Relaxed crystal structures

W2GaB2 (Pmmn), relaxed in r2SCAN:
{"group": "Pmmn", "origin": 2, "cell": {"a": 3.186, "b": 3.135, "c": 11.098}, "sites": [["W", "2a", 0.25, 0.25, 0.0779], ["W", "2b", 0.25, 0.75, 0.2996], ["Ga", "2b", 0.25, 0.75, 0.5595], ["B", "2a", 0.25, 0.25, 0.8554], ["B", "2b", 0.25, 0.75, 0.7684]]}

VWGaB2 (Pmmn), relaxed in r2SCAN:
{"group": "Pmmn", "origin": 2, "cell": {"a": 3.138, "b": 3.053, "c": 11.049}, "sites": [["V", "2a", 0.25, 0.25, 0.0753], ["W", "2b", 0.25, 0.75, 0.2931], ["Ga", "2b", 0.25, 0.75, 0.5638], ["B", "2a", 0.25, 0.25, 0.8664], ["B", "2b", 0.25, 0.75, 0.7799]]}

TiMo2Ga2B4 (Immm), relaxed in r2SCAN:
{"group": "Immm", "cell": {"a": 3.184, "b": 3.101, "c": 19.239}, "sites": [["Ti", "2a", 0, 0, 0], ["Mo", "4j", 0.5, 0, 0.3668], ["Ga", "4j", 0.5, 0, 0.2139], ["B", "4i", 0, 0, 0.4539], ["B", "4j", 0.5, 0, 0.0919]]}

Mo3Ga2B4 (Immm), relaxed in r2SCAN:
{"group": "Immm", "cell": {"a": 3.197, "b": 3.124, "c": 19.129}, "sites": [["Mo", "2a", 0, 0, 0], ["Mo", "4j", 0.5, 0, 0.3666], ["Ga", "4j", 0.5, 0, 0.2148], ["B", "4i", 0, 0, 0.4529], ["B", "4j", 0.5, 0, 0.0939]]}

WMoGaB2 (Pmmn), relaxed in r2SCAN:
{"group": "Pmmn", "origin": 2, "cell": {"a": 3.184, "b": 3.132, "c": 11.112}, "sites": [["W", "2a", 0.25, 0.25, 0.0779], ["Mo", "2b", 0.25, 0.75, 0.2989], ["Ga", "2b", 0.25, 0.75, 0.5607], ["B", "2a", 0.25, 0.25, 0.8555], ["B", "2b", 0.25, 0.75, 0.7688]]}

Mo3GaB3 (Cmcm), relaxed in r2SCAN:
{"group": "Cmcm", "cell": {"a": 3.171, "b": 30.848, "c": 3.105}, "sites": [["Mo", "4c", 0, 0.4604, 0.25], ["Mo", "4c", 0, 0.0971, 0.25], ["Mo", "4c", 0, 0.823, 0.25], ["Ga", "4c", 0, 0.7277, 0.25], ["B", "4c", 0, 0.0165, 0.25], ["B", "4c", 0, 0.3791, 0.25], ["B", "4c", 0, 0.652, 0.25]]}

WMo2GaB3 (Cmcm), relaxed in r2SCAN:
{"group": "Cmcm", "cell": {"a": 3.172, "b": 30.816, "c": 3.109}, "sites": [["Mo", "4c", 0, 0.4602, 0.25], ["W", "4c", 0, 0.097, 0.25], ["Mo", "4c", 0, 0.823, 0.25], ["Ga", "4c", 0, 0.7277, 0.25], ["B", "4c", 0, 0.0166, 0.25], ["B", "4c", 0, 0.3794, 0.25], ["B", "4c", 0, 0.6521, 0.25]]}

Mo2GaB2 (Pmmn), relaxed in revTPSS:
{"group": "Pmmn", "origin": 2, "cell": {"a": 3.168, "b": 3.116, "c": 11.117}, "sites": [["Mo", "2a", 0.25, 0.25, 0.0783], ["Mo", "2b", 0.25, 0.75, 0.2988], ["Ga", "2b", 0.25, 0.75, 0.5608], ["B", "2a", 0.25, 0.25, 0.8551], ["B", "2b", 0.25, 0.75, 0.7691]]}

Mo16Ga7B16 (Pmm2), no spin, relaxed in r2SCAN:
{"group": "Pmm2", "cell": {"a": 6.333, "b": 6.179, "c": 11.186}, "sites": [["Mo", "1a", 0, 0, 0.29], ["Mo", "1b", 0, 0.5, 0.2976], ["Mo", "1c", 0.5, 0, 0.2967], ["Mo", "1d", 0.5, 0.5, 0.3019], ["Mo", "4i", 0.2507, 0.2504, 0.7032], ["Mo", "2g", 0, 0.2522, 0.0771], ["Mo", "2h", 0.5, 0.252, 0.0782], ["Mo", "2e", 0.2483, 0, 0.9212], ["Mo", "2f", 0.2502, 0.5, 0.9218], ["Ga", "1b", 0, 0.5, 0.5635], ["Ga", "1c", 0.5, 0, 0.5638], ["Ga", "1d", 0.5, 0.5, 0.5533], ["Ga", "4i", 0.228, 0.2277, 0.4469], ["B", "1a", 0, 0, 0.7601], ["B", "1b", 0, 0.5, 0.7689], ["B", "1c", 0.5, 0, 0.7688], ["B", "1d", 0.5, 0.5, 0.768], ["B", "4i", 0.2511, 0.2508, 0.2324], ["B", "2g", 0, 0.2482, 0.8528], ["B", "2h", 0.5, 0.2505, 0.8539], ["B", "2e", 0.2527, 0, 0.1433], ["B", "2f", 0.2513, 0.5, 0.1475]]}

Mo16Ga7B16 (Pmm2), relaxed in revTPSS:
{"group": "Pmm2", "cell": {"a": 6.31, "b": 6.162, "c": 11.158}, "sites": [["Mo", "1a", 0, 0, 0.29], ["Mo", "1b", 0, 0.5, 0.2979], ["Mo", "1c", 0.5, 0, 0.2972], ["Mo", "1d", 0.5, 0.5, 0.3021], ["Mo", "4i", 0.2505, 0.2504, 0.7031], ["Mo", "2g", 0, 0.2524, 0.0773], ["Mo", "2h", 0.5, 0.2521, 0.0783], ["Mo", "2e", 0.2484, 0, 0.9212], ["Mo", "2f", 0.2501, 0.5, 0.9219], ["Ga", "1b", 0, 0.5, 0.5635], ["Ga", "1c", 0.5, 0, 0.5636], ["Ga", "1d", 0.5, 0.5, 0.553], ["Ga", "4i", 0.2274, 0.2274, 0.4475], ["B", "1a", 0, 0, 0.7604], ["B", "1b", 0, 0.5, 0.7689], ["B", "1c", 0.5, 0, 0.7687], ["B", "1d", 0.5, 0.5, 0.768], ["B", "4i", 0.2512, 0.2508, 0.2325], ["B", "2g", 0, 0.2484, 0.8534], ["B", "2h", 0.5, 0.2504, 0.8546], ["B", "2e", 0.2526, 0, 0.1428], ["B", "2f", 0.2513, 0.5, 0.147]]}

Mo2GaB2 (Cmmm), relaxed in r2SCAN:
{"group": "Cmmm", "cell": {"a": 3.074, "b": 11.403, "c": 3.156}, "sites": [["Mo", "4j", 0, 0.3578, 0.5], ["Ga", "2a", 0, 0, 0], ["B", "4i", 0, 0.2091, 0]]}
